Relaxed point defects in TiVN (I-4m2)

Each is one defect in a periodic cell, named by the atoms that it adds and removes. Nearby atoms may have rearranged, and its site needn't be the most stable one. Unless it was free, the lattice is the bulk crystal's, which may come from another functional.

One interstitial H atom (HN12Ti12V12, net moment 2.1 μB), relaxed in r2SCAN with the lattice free:
37
Lattice="0 -12.3088 0 -2.0281 -18.4633 4.2231 -4.0498 36.9265 -8.4432" pbc="T T T"
V -4.02 16.407 -6.511
V -4.02 20.515 -6.511
V -4.044 24.615 -6.515
N -4.014 18.461 -6.376
N -4.012 22.564 -6.379
N -4.012 26.667 -6.379
Ti -4.014 10.254 -4.382
Ti -4.014 14.359 -4.382
Ti -4.016 18.461 -4.384
N -6.042 10.249 -4.256
N -6.042 14.365 -4.256
Ti -6.039 8.203 -4.16
Ti -6.039 12.307 -4.157
Ti -6.039 16.41 -4.16
N -6.039 18.461 -4.25
V -1.989 -2.055 -2.287
V -1.989 2.051 -2.287
V -1.968 6.152 -2.294
N -1.993 -0.002 -2.16
N -1.994 4.1 -2.157
N -1.994 8.204 -2.157
V -4.019 -0.002 -1.982
V -4.017 4.123 -1.992
V -4.017 8.182 -1.992
Ti -1.993 -8.21 -0.161
Ti -1.993 -4.104 -0.161
Ti -1.992 -0.002 -0.167
N -4.017 -8.209 -0.03
N -4.017 -4.104 -0.03
N -4.021 -0.002 -0.029
Ti -4.02 -10.258 0.063
Ti -4.018 -6.157 0.062
Ti -4.02 -2.056 0.063
H -1.994 -12.311 2.083
V -1.989 -18.465 2.238
V -1.991 -14.327 2.228
V -1.991 -10.296 2.228
